Relaxed structures from a DFT study of Rh on Si's site at the 30° Shockley partial in Si (Fd-3m)

They can include metastable forms and reference structures, such as a clean host or a free molecule. Learned potentials proposed many of the starting structures, and made any amorphous part.

The defect in the dipole's cell (RhSi575, charge +1), relaxed in r2SCAN:
576
Lattice="20.5541 -18.8822 0.9265 19.5229 18.8822 -0.7957 0 0 15.3992" pbc="T T T"
Si 11.992 9.031 -0.319
Si 27.571 9.81 -0.256
Si 16.499 5.89 -0.15
Si 25.381 6.674 -0.176
Si 25.362 9.022 -0.182
Si 14.231 9.813 -0.202
Si 14.256 12.182 -0.181
Si 16.551 3.533 -0.084
Si 23.241 3.533 -0.064
Si 23.173 5.884 -0.122
Si 18.724 6.669 -0.122
Si 18.706 9.025 -0.137
Si 20.929 9.807 -0.132
Si 20.938 12.164 -0.104
Si 23.158 12.949 -0.13
Si 16.499 12.954 -0.116
Si 23.192 15.306 -0.064
Si 21.028 2.741 -0.039
Si 16.557 15.313 -0.043
Si 18.799 16.107 -0.017
Si 12.379 -0.411 0.141
Si 18.915 -0.396 0.084
Si 14.551 0.389 0.068
Si 21.121 0.388 0.064
Si 12.422 -2.779 0.267
Si 25.759 -2.745 0.254
Si 28.087 -6.658 0.403
Si 10.288 -6.036 0.437
Si 10.283 -3.726 0.437
Si 30.326 -3.44 0.443
Si 30.322 -5.834 0.504
Si 8.052 -6.736 0.563
Si 5.876 -2.773 0.672
Si 32.592 -2.704 0.827
Si 5.95 -0.392 0.85
Si 3.785 0.41 0.941
Si 39.55 -0.407 1.068
Si 37.359 0.4 1.12
Si 4.063 2.765 1.163
Si 6.332 3.53 1.243
Si 32.812 -0.353 1.281
Si 6.377 5.895 1.319
Si 33.137 3.623 1.434
Si 33.142 5.959 1.474
Si 8.626 6.649 1.518
Si 30.923 2.892 1.631
Si 28.707 6.684 1.617
Si 28.697 9.039 1.647
Si 10.875 9.843 1.578
Si 9.185 -0.624 1.718
Si 10.949 2.694 1.679
Si 13.135 5.881 1.68
Si 26.5 5.903 1.74
Si 15.355 9.033 1.736
Si 13.174 3.517 1.762
Si 26.58 3.558 1.785
Si 19.841 5.882 1.813
Si 15.366 6.67 1.758
Si 22.058 6.666 1.803
Si 22.036 9.018 1.789
Si 17.588 9.811 1.784
Si 24.252 9.8 1.752
Si 24.253 12.149 1.777
Si 17.605 12.171 1.812
Si 19.835 12.954 1.83
Si 28.822 -0.375 1.944
Si 24.482 0.391 1.941
Si 17.681 2.745 1.864
Si 24.367 2.743 1.867
Si 19.899 3.528 1.87
Si 19.885 15.311 1.901
Si 22.11 16.107 1.884
Si 15.596 -0.4 2.042
Si 22.273 -0.399 1.98
Si 11.246 0.368 2.037
Si 17.802 0.392 2.005
Si 17.966 -16.114 2.094
Si 20.191 -15.316 2.078
Si 20.179 -3.533 2.114
Si 15.725 -2.753 2.129
Si 22.397 -2.751 2.119
Si 20.241 -12.959 2.15
Si 22.471 -12.176 2.167
Si 15.831 -12.149 2.202
Si 15.823 -9.802 2.229
Si 22.487 -9.816 2.197
Si 18.04 -9.021 2.193
Si 24.72 -9.039 2.244
Si 18.016 -6.669 2.18
Si 24.709 -6.676 2.223
Si 13.57 -5.906 2.244
Si 20.235 -5.887 2.171
Si 13.527 -3.553 2.193
Si 26.903 -3.524 2.22
Si 11.388 -9.068 2.349
Si 26.941 -5.888 2.301
Si 9.169 -2.884 2.328
Si 29.129 -2.702 2.303
Si 30.865 0.641 2.279
Si 29.2 -9.85 2.402
Si 11.375 -6.728 2.373
Si 31.449 -6.656 2.462
Si 6.942 -5.958 2.501
Si 6.96 -3.619 2.547
Si 33.695 -5.896 2.66
Si 33.74 -3.527 2.735
Si 7.255 0.365 2.698
Si 36.011 -2.772 2.816
Si 2.714 -0.406 2.86
Si 0.524 0.4 2.912
Si 36.287 -0.417 3.037
Si 34.123 0.389 3.131
Si 7.476 2.706 3.151
Si 34.209 2.765 3.304
Si 32.03 6.688 3.423
Si 9.747 3.433 3.536
Rh 29.789 3.636 3.533
Si 9.752 5.825 3.477
Si 11.992 9.032 3.532
Si 29.795 5.928 3.55
Si 11.987 6.65 3.577
Si 14.229 9.818 3.649
Si 27.581 9.807 3.586
Si 14.318 2.737 3.728
Si 27.646 2.753 3.732
Si 16.493 5.886 3.7
Si 23.179 5.885 3.726
Si 18.719 6.667 3.729
Si 25.389 6.675 3.675
Si 18.705 9.025 3.711
Si 25.367 9.025 3.667
Si 20.929 9.809 3.717
Si 14.25 12.189 3.672
Si 20.944 12.166 3.743
Si 16.493 12.956 3.74
Si 23.166 12.952 3.717
Si 27.695 0.385 3.848
Si 21.028 2.742 3.803
Si 16.544 3.528 3.768
Si 23.239 3.531 3.779
Si 16.545 15.316 3.817
Si 23.213 15.309 3.78
Si 18.785 16.108 3.84
Si 18.954 -0.396 3.921
Si 25.51 -0.4 3.919
Si 14.439 0.387 3.949
Si 21.16 0.389 3.902
Si 21.274 -16.114 3.996
Si 16.891 -15.306 4.043
Si 23.517 -15.32 4.021
Si 19.056 -2.75 4.029
Si 12.226 -0.428 4.047
Si 16.92 -12.951 4.111
Si 23.576 -12.961 4.095
Si 19.141 -12.166 4.085
Si 19.147 -9.81 4.114
Si 21.372 -9.03 4.119
Si 21.352 -6.672 4.105
Si 16.9 -5.895 4.106
Si 23.579 -5.896 4.133
Si 16.847 -3.541 4.053
Si 23.525 -3.538 4.068
Si 12.415 -2.775 4.123
Si 25.749 -2.748 4.109
Si 25.819 -12.187 4.161
Si 12.495 -9.846 4.245
Si 25.844 -9.819 4.183
Si 14.708 -9.039 4.165
Si 14.687 -6.686 4.156
Si 28.084 -9.039 4.299
Si 28.091 -6.658 4.253
Si 10.244 -5.916 4.293
Si 30.329 -5.84 4.35
Si 10.224 -3.554 4.3
Si 30.343 -3.45 4.289
Si 8.046 -6.726 4.409
Si 5.917 -2.793 4.514
Si 6.13 -0.43 4.637
Si 32.621 -2.721 4.656
Si 3.922 0.392 4.745
Si 30.914 0.632 4.735
Si 32.978 -0.382 5.03
Si 39.489 -0.406 4.956
Si 37.296 0.399 5.021
Si 4.082 2.756 5.002
Si 6.345 3.52 5.076
Si 33.135 3.632 5.23
Si 6.386 5.889 5.16
Si 33.144 5.964 5.331
Si 30.922 2.89 5.379
Si 8.631 6.647 5.363
Si 10.874 9.844 5.429
Si 10.922 2.681 5.545
Si 13.126 5.87 5.533
Si 28.697 6.691 5.507
Si 28.694 9.042 5.493
Si 13.158 3.502 5.616
Si 26.493 5.901 5.599
Si 15.359 6.663 5.608
Si 22.059 6.666 5.65
Si 15.354 9.027 5.584
Si 22.036 9.018 5.637
Si 17.588 9.806 5.633
Si 24.251 9.799 5.601
Si 24.249 12.147 5.63
Si 28.977 -0.359 5.706
Si 17.685 2.746 5.709
Si 24.339 2.742 5.713
Si 19.902 3.53 5.717
Si 26.545 3.554 5.657
Si 19.843 5.884 5.659
Si 17.609 12.166 5.659
Si 19.839 12.953 5.676
Si 19.892 15.311 5.744
Si 22.12 16.108 5.724
Si 15.631 -0.4 5.847
Si 17.828 0.394 5.826
Si 24.441 0.391 5.842
Si 20.182 -15.315 5.936
Si 22.243 -0.401 5.859
Si 17.953 -16.114 5.955
Si 20.237 -12.957 6.004
Si 22.467 -12.171 6.02
Si 22.488 -9.812 6.048
Si 18.04 -9.021 6.044
Si 18.014 -6.669 6.034
Si 20.232 -5.889 6.023
Si 13.533 -3.556 6.04
Si 20.175 -3.535 5.967
Si 15.731 -2.754 5.97
Si 22.392 -2.753 5.974
Si 11.089 0.348 5.987
Si 15.834 -12.147 6.051
Si 15.824 -9.801 6.081
Si 24.722 -9.033 6.096
Si 24.715 -6.669 6.073
Si 13.575 -5.91 6.085
Si 26.95 -5.878 6.149
Si 26.918 -3.509 6.069
Si 29.155 -2.691 6.138
Si 11.388 -9.071 6.175
Si 11.378 -6.732 6.172
Si 29.201 -9.851 6.251
Si 31.445 -6.654 6.317
Si 9.142 -2.873 6.306
Si 6.935 -5.96 6.355
Si 6.942 -3.622 6.426
Si 33.688 -5.891 6.516
Si 33.728 -3.52 6.6
Si 35.992 -2.762 6.677
Si 2.775 -0.404 6.656
Si 0.582 0.4 6.721
Si 7.089 0.394 6.651
Si 36.151 -0.398 6.932
Si 9.14 -0.621 6.961
Si 33.942 0.424 7.046
Si 7.447 2.724 7.021
Si 34.139 2.785 7.164
Si 9.745 5.831 7.33
Si 32.032 6.726 7.278
Si 9.732 3.442 7.392
Si 29.837 3.576 7.389
Si 29.832 5.926 7.4
Si 11.984 6.651 7.428
Si 11.992 9.031 7.381
Si 27.57 9.812 7.43
Si 16.498 5.891 7.549
Si 25.379 6.675 7.53
Si 25.362 9.022 7.516
Si 14.231 9.814 7.496
Si 14.257 12.182 7.516
Si 27.843 0.421 7.644
Si 14.331 2.737 7.574
Si 27.66 2.766 7.57
Si 16.551 3.534 7.615
Si 23.228 3.535 7.634
Si 23.17 5.885 7.577
Si 18.724 6.669 7.578
Si 18.705 9.026 7.562
Si 20.929 9.808 7.567
Si 20.938 12.165 7.595
Si 23.157 12.95 7.569
Si 16.5 12.954 7.584
Si 23.191 15.306 7.635
Si 25.632 -0.396 7.74
Si 21.019 2.742 7.655
Si 16.557 15.314 7.658
Si 18.799 16.108 7.683
Si 21.287 -16.114 7.839
Si 12.379 -0.411 7.839
Si 18.913 -0.396 7.783
Si 14.551 0.389 7.767
Si 21.118 0.389 7.765
Si 16.85 -15.31 7.89
Si 23.528 -15.322 7.862
Si 23.582 -12.963 7.939
Si 19.134 -12.17 7.936
Si 16.841 -3.535 7.905
Si 23.531 -3.535 7.916
Si 19.049 -2.749 7.881
Si 16.91 -12.955 7.964
Si 25.824 -12.193 8.005
Si 19.146 -9.813 7.965
Si 25.845 -9.823 8.03
Si 14.709 -9.027 8.017
Si 21.371 -9.03 7.969
Si 14.683 -6.678 8.009
Si 21.355 -6.673 7.954
Si 16.894 -5.888 7.958
Si 23.581 -5.893 7.982
Si 12.422 -2.779 7.965
Si 25.757 -2.746 7.956
Si 12.496 -9.812 8.098
Si 28.084 -9.04 8.148
Si 28.088 -6.659 8.104
Si 10.288 -6.036 8.135
Si 10.283 -3.726 8.135
Si 30.329 -3.442 8.147
Si 30.322 -5.835 8.203
Si 8.051 -6.734 8.25
Si 5.875 -2.773 8.371
Si 32.598 -2.714 8.528
Si 5.949 -0.392 8.549
Si 3.784 0.41 8.64
Si 39.549 -0.406 8.766
Si 37.358 0.399 8.818
Si 4.062 2.765 8.862
Si 6.331 3.53 8.943
Si 32.818 -0.374 8.983
Si 6.377 5.895 9.018
Si 33.113 3.618 9.134
Si 33.137 5.955 9.182
Si 8.626 6.648 9.217
Si 28.696 6.729 9.319
Si 28.688 9.064 9.335
Si 10.875 9.842 9.278
Si 9.185 -0.624 9.416
Si 10.95 2.694 9.379
Si 30.911 2.876 9.354
Si 13.136 5.881 9.38
Si 26.504 5.901 9.441
Si 15.355 9.034 9.436
Si 13.175 3.517 9.462
Si 26.544 3.55 9.496
Si 19.841 5.883 9.512
Si 15.366 6.671 9.458
Si 22.058 6.667 9.504
Si 22.037 9.019 9.488
Si 17.588 9.811 9.484
Si 24.253 9.801 9.452
Si 24.254 12.15 9.475
Si 17.606 12.171 9.512
Si 19.835 12.954 9.53
Si 28.829 -0.378 9.648
Si 24.475 0.393 9.645
Si 17.681 2.746 9.563
Si 24.348 2.746 9.558
Si 19.898 3.529 9.57
Si 19.885 15.311 9.601
Si 22.11 16.107 9.584
Si 15.597 -0.398 9.742
Si 22.271 -0.4 9.68
Si 11.245 0.368 9.736
Si 17.802 0.393 9.705
Si 17.953 -16.114 9.79
Si 20.182 -15.316 9.774
Si 20.24 -12.96 9.85
Si 20.178 -3.534 9.814
Si 15.726 -2.752 9.828
Si 22.395 -2.752 9.82
Si 15.825 -12.151 9.905
Si 22.47 -12.177 9.867
Si 15.824 -9.803 9.93
Si 22.486 -9.817 9.896
Si 18.04 -9.022 9.892
Si 24.719 -9.04 9.944
Si 18.016 -6.67 9.88
Si 24.708 -6.678 9.923
Si 13.571 -5.902 9.943
Si 20.234 -5.888 9.87
Si 13.527 -3.55 9.892
Si 26.901 -3.527 9.922
Si 26.939 -5.89 10.001
Si 9.169 -2.884 10.027
Si 29.125 -2.705 10.002
Si 30.889 0.615 9.961
Si 29.2 -9.851 10.102
Si 11.388 -9.059 10.05
Si 11.376 -6.722 10.072
Si 31.45 -6.657 10.162
Si 6.943 -5.96 10.196
Si 6.961 -3.62 10.244
Si 33.698 -5.903 10.36
Si 33.744 -3.539 10.435
Si 7.254 0.365 10.398
Si 36.012 -2.772 10.516
Si 2.714 -0.405 10.559
Si 0.522 0.4 10.611
Si 36.289 -0.417 10.737
Si 34.125 0.384 10.83
Si 7.476 2.706 10.851
Si 34.2 2.764 11.005
Si 32.029 6.724 11.124
Si 9.748 3.433 11.235
Si 29.785 3.725 11.242
Si 9.752 5.825 11.176
Si 29.79 6.031 11.246
Si 11.992 9.032 11.232
Si 11.987 6.65 11.277
Si 14.229 9.817 11.35
Si 27.579 9.818 11.287
Si 14.32 2.737 11.429
Si 27.652 2.77 11.417
Si 16.493 5.886 11.4
Si 23.181 5.885 11.425
Si 18.72 6.667 11.429
Si 25.391 6.678 11.374
Si 18.706 9.024 11.411
Si 25.368 9.028 11.366
Si 20.93 9.808 11.417
Si 14.251 12.187 11.374
Si 20.945 12.165 11.443
Si 16.494 12.956 11.44
Si 23.167 12.952 11.417
Si 27.694 0.403 11.543
Si 21.027 2.744 11.504
Si 16.547 3.528 11.469
Si 23.233 3.532 11.48
Si 16.545 15.315 11.517
Si 23.213 15.309 11.48
Si 18.785 16.107 11.54
Si 18.956 -0.394 11.621
Si 25.523 -0.399 11.616
Si 14.439 0.387 11.649
Si 21.16 0.391 11.602
Si 21.268 -16.114 11.693
Si 16.882 -15.309 11.743
Si 23.513 -15.32 11.72
Si 19.057 -2.747 11.728
Si 12.226 -0.427 11.746
Si 16.92 -12.953 11.81
Si 23.575 -12.961 11.795
Si 19.139 -12.168 11.784
Si 19.146 -9.812 11.814
Si 21.37 -9.031 11.818
Si 21.35 -6.675 11.804
Si 16.904 -5.889 11.806
Si 23.576 -5.897 11.832
Si 16.849 -3.537 11.753
Si 23.524 -3.541 11.767
Si 12.415 -2.773 11.823
Si 25.744 -2.746 11.808
Si 25.818 -12.187 11.86
Si 12.51 -9.828 11.945
Si 25.843 -9.819 11.883
Si 14.714 -9.024 11.864
Si 14.694 -6.675 11.856
Si 28.083 -9.04 11.999
Si 28.091 -6.66 11.952
Si 10.244 -5.912 11.993
Si 30.329 -5.841 12.049
Si 10.224 -3.551 12
Si 30.343 -3.452 11.988
Si 8.045 -6.72 12.108
Si 5.918 -2.797 12.214
Si 6.13 -0.433 12.337
Si 32.626 -2.733 12.356
Si 3.922 0.391 12.444
Si 30.935 0.612 12.419
Si 32.985 -0.404 12.727
Si 39.49 -0.406 12.657
Si 37.297 0.398 12.721
Si 4.081 2.756 12.7
Si 6.344 3.52 12.775
Si 6.385 5.889 12.859
Si 33.137 3.623 12.951
Si 33.145 5.959 13.022
Si 30.942 2.867 13.063
Si 8.631 6.647 13.062
Si 10.874 9.844 13.129
Si 10.922 2.68 13.244
Si 13.126 5.87 13.233
Si 28.694 6.731 13.203
Si 28.688 9.064 13.204
Si 13.159 3.502 13.316
Si 26.541 3.551 13.339
Si 26.5 5.902 13.296
Si 15.36 6.663 13.309
Si 22.061 6.665 13.349
Si 15.354 9.027 13.285
Si 22.037 9.017 13.338
Si 17.588 9.806 13.333
Si 24.252 9.8 13.301
Si 24.249 12.147 13.331
Si 28.987 -0.358 13.393
Si 17.689 2.747 13.412
Si 24.346 2.746 13.413
Si 19.906 3.53 13.42
Si 19.845 5.883 13.36
Si 17.61 12.165 13.359
Si 19.84 12.952 13.376
Si 19.893 15.31 13.443
Si 22.121 16.108 13.424
Si 15.633 -0.399 13.547
Si 17.829 0.395 13.526
Si 24.443 0.393 13.536
Si 20.181 -15.315 13.635
Si 22.247 -0.401 13.558
Si 17.952 -16.115 13.652
Si 20.237 -12.958 13.702
Si 22.467 -12.171 13.72
Si 15.831 -12.147 13.748
Si 22.487 -9.812 13.747
Si 18.041 -9.021 13.743
Si 18.015 -6.669 13.734
Si 20.232 -5.889 13.723
Si 13.534 -3.553 13.741
Si 20.175 -3.535 13.666
Si 15.732 -2.752 13.67
Si 22.391 -2.753 13.673
Si 11.089 0.348 13.687
Si 15.825 -9.8 13.779
Si 24.721 -9.033 13.795
Si 24.715 -6.67 13.772
Si 13.576 -5.905 13.785
Si 26.949 -5.879 13.847
Si 26.917 -3.511 13.765
Si 29.152 -2.69 13.834
Si 11.388 -9.063 13.874
Si 11.379 -6.727 13.872
Si 29.201 -9.852 13.95
Si 31.444 -6.655 14.017
Si 9.142 -2.874 14.006
Si 6.937 -5.964 14.06
Si 6.943 -3.625 14.128
Si 33.688 -5.894 14.22
Si 33.727 -3.524 14.302
Si 35.991 -2.763 14.376
Si 2.776 -0.405 14.356
Si 0.583 0.4 14.421
Si 7.089 0.393 14.351
Si 36.154 -0.399 14.634
Si 9.14 -0.621 14.661
Si 33.945 0.422 14.74
Si 7.446 2.724 14.72
Si 34.163 2.783 14.854
Si 9.745 5.831 15.03
Si 32.034 6.724 14.967
Si 9.732 3.442 15.091
Si 29.847 3.568 15.067
Si 29.834 5.921 15.079
Si 11.983 6.651 15.128
Si 27.85 0.422 15.331
Si 14.332 2.737 15.274
Si 27.666 2.766 15.251
Si 25.637 -0.395 15.432
Si 21.289 -16.114 15.538
Si 16.866 -15.31 15.599
Si 23.529 -15.323 15.56
Si 23.582 -12.963 15.638
Si 19.135 -12.169 15.636
Si 16.841 -3.534 15.605
Si 23.532 -3.534 15.614
Si 19.05 -2.748 15.58
Si 16.913 -12.954 15.66
Si 25.824 -12.192 15.705
Si 19.146 -9.812 15.664
Si 25.845 -9.823 15.73
Si 14.71 -9.027 15.714
Si 21.371 -9.029 15.669
Si 14.683 -6.678 15.709
Si 21.355 -6.672 15.653
Si 16.894 -5.888 15.657
Si 23.582 -5.892 15.681
Si 12.496 -9.814 15.793
Si 28.084 -9.04 15.848
